Relaxed structures from a DFT study of the aqueous equilibrium [HfF6]²⁻ + F⁻ ⇌ [HfF7]³⁻

They can include metastable forms and fragments. Learned potentials proposed many of the starting structures.

A dissolved species (7 F and 1 Hf atoms, charge -3, singlet), relaxed in B3LYP-D4 in a continuum of water:
8
pbc="F F F"
Hf 0.002 -0.007 0.043
F -1.713 -1.147 0.372
F -0.095 1.861 0.974
F 0.014 -0.419 2.114
F 0.04 -1.28 -1.63
F 1.752 -1.1 0.378
F -1.392 1.006 -1.163
F 1.392 1.086 -1.088

A dissolved species (7 F and 1 Hf atoms, charge -3, singlet), relaxed in B3LYP-D4 in a continuum of water:
8
pbc="F F F"
Hf -0.017 -0.038 0.005
F -1.905 -0.844 -0.447
F 0.71 0.03 1.961
F -0.382 0.637 -1.941
F -1.337 1.378 0.792
F 1.208 1.686 -0.054
F 1.688 -0.793 -0.927
F 0.035 -2.055 0.611

A dissolved species (7 F and 1 Hf atoms, charge -3, singlet), relaxed in B3LYP-D4 in a continuum of water:
8
pbc="F F F"
Hf 0.015 0.008 -0.039
F -1.821 -0.768 -0.662
F -0.642 1.949 0.344
F -0.981 -0.263 1.808
F 1.801 -0.328 -1.096
F 0.389 -2.019 0.292
F -0.262 0.83 -1.959
F 1.501 0.59 1.311

A dissolved species (7 F and 1 Hf atoms, charge -3, singlet), relaxed in B3LYP-D4 in a continuum of water:
8
pbc="F F F"
Hf 0.021 -0.021 0.031
F 0.685 0.239 2.01
F -0.993 0.922 -1.571
F -1.343 -1.5 -0.525
F -1.665 0.715 1.016
F 1.353 -0.374 -1.537
F 0.976 1.836 -0.008
F 0.967 -1.817 0.584

A dissolved species (7 F and 1 Hf atoms, charge -3, singlet), relaxed in B3LYP-D4 in a continuum of water:
8
pbc="F F F"
Hf 0 0 0
F 0.563 -0.847 1.854
F -1.488 0.49 1.42
F 1.833 -1.019 -0.276
F -1.014 -1.717 -0.478
F -1.49 1.14 -0.979
F 0.582 0.237 -2.02
F 1.014 1.717 0.478

A dissolved species with 12 outer waters (7 F, 24 H, 1 Hf and 12 O atoms, charge -3, singlet), relaxed in B3LYP-D4 in a continuum of water:
44
pbc="F F F"
Hf -0.335 -0.842 -0.448
F -2.442 -0.746 -0.579
F 0.819 -1.49 1.142
F -0.716 -0.386 -2.455
F -1.001 0.357 1.158
F 0.842 0.881 -0.632
F 1.353 -1.648 -1.445
F -0.879 -2.816 -0.486
O 2.27 -0.109 2.884
H 1.776 -0.696 2.26
H 1.572 0.517 3.19
O 0.046 1.459 3.357
H -0.357 1.071 2.544
H 0.159 2.399 3.152
O -0.825 -2.431 -4.271
H -0.827 -1.654 -3.673
H -0.334 -3.102 -3.753
O -2.077 2.828 0.643
H -1.73 1.947 0.902
H -1.447 3.115 -0.058
O -3.77 -0.833 1.778
H -3.273 -0.805 0.93
H -3.195 -0.353 2.392
O 3.915 -1.058 -0.806
H 3.796 -0.232 -0.288
H 2.996 -1.304 -1.052
O 3.202 1.286 0.641
H 2.348 1.237 0.159
H 2.991 0.86 1.503
O -0.251 3.233 -1.448
H 0.236 2.432 -1.156
H -0.85 2.882 -2.149
O -1.973 1.898 -3.214
H -1.496 1.056 -3.044
H -2.724 1.852 -2.577
O -3.818 1.529 -1.134
H -3.342 2.101 -0.489
H -3.407 0.65 -0.975
O 0.642 -4.054 -2.415
H -0.074 -4.002 -1.753
H 1.134 -3.234 -2.188
O 3.514 -1.448 4.93
H 3.072 -0.97 4.186
H 4.461 -1.378 4.737

A dissolved species with 12 outer waters (7 F, 24 H, 1 Hf and 12 O atoms, charge -3, singlet), relaxed in B3LYP-D4 in a continuum of water:
44
pbc="F F F"
Hf -0.912 -0.312 0.898
F -2.883 -0.465 0.208
F -0.143 -0.348 2.827
F -0.784 -0.152 -1.188
F -1.884 1.328 1.704
F 0.537 1.217 0.658
F 0.79 -1.48 0.453
F -1.521 -2.19 1.516
O -2.233 -3.943 -0.41
H -2.804 -3.372 -0.972
H -2.012 -3.357 0.35
O -3.702 -1.984 -1.778
H -3.435 -1.363 -1.053
H -4.664 -2.064 -1.7
O 3.647 -2.076 3.41
H 3.178 -1.223 3.606
H 4.53 -1.973 3.795
O -2.466 1.498 -2.465
H -1.856 0.857 -2.03
H -1.898 2.008 -3.062
O 3.165 1.219 1.172
H 3.408 0.298 0.921
H 2.214 1.275 0.925
O 0.759 3.291 -2.943
H -0.008 3.416 -3.522
H 0.416 3.453 -2.025
O 1.369 0.554 -2.695
H 0.636 0.25 -2.12
H 1.182 1.51 -2.825
O -0.06 3.621 -0.369
H -1.043 3.585 -0.327
H 0.208 2.759 0.028
O 2.305 0.289 3.691
H 1.387 0.059 3.413
H 2.683 0.717 2.889
O -2.805 3.066 -0.165
H -2.564 2.426 0.542
H -2.781 2.532 -0.992
O 3.466 -1.527 0.655
H 2.487 -1.552 0.551
H 3.613 -1.801 1.588
O 0.403 -3.52 -1.33
H 0.599 -2.776 -0.722
H -0.526 -3.75 -1.104
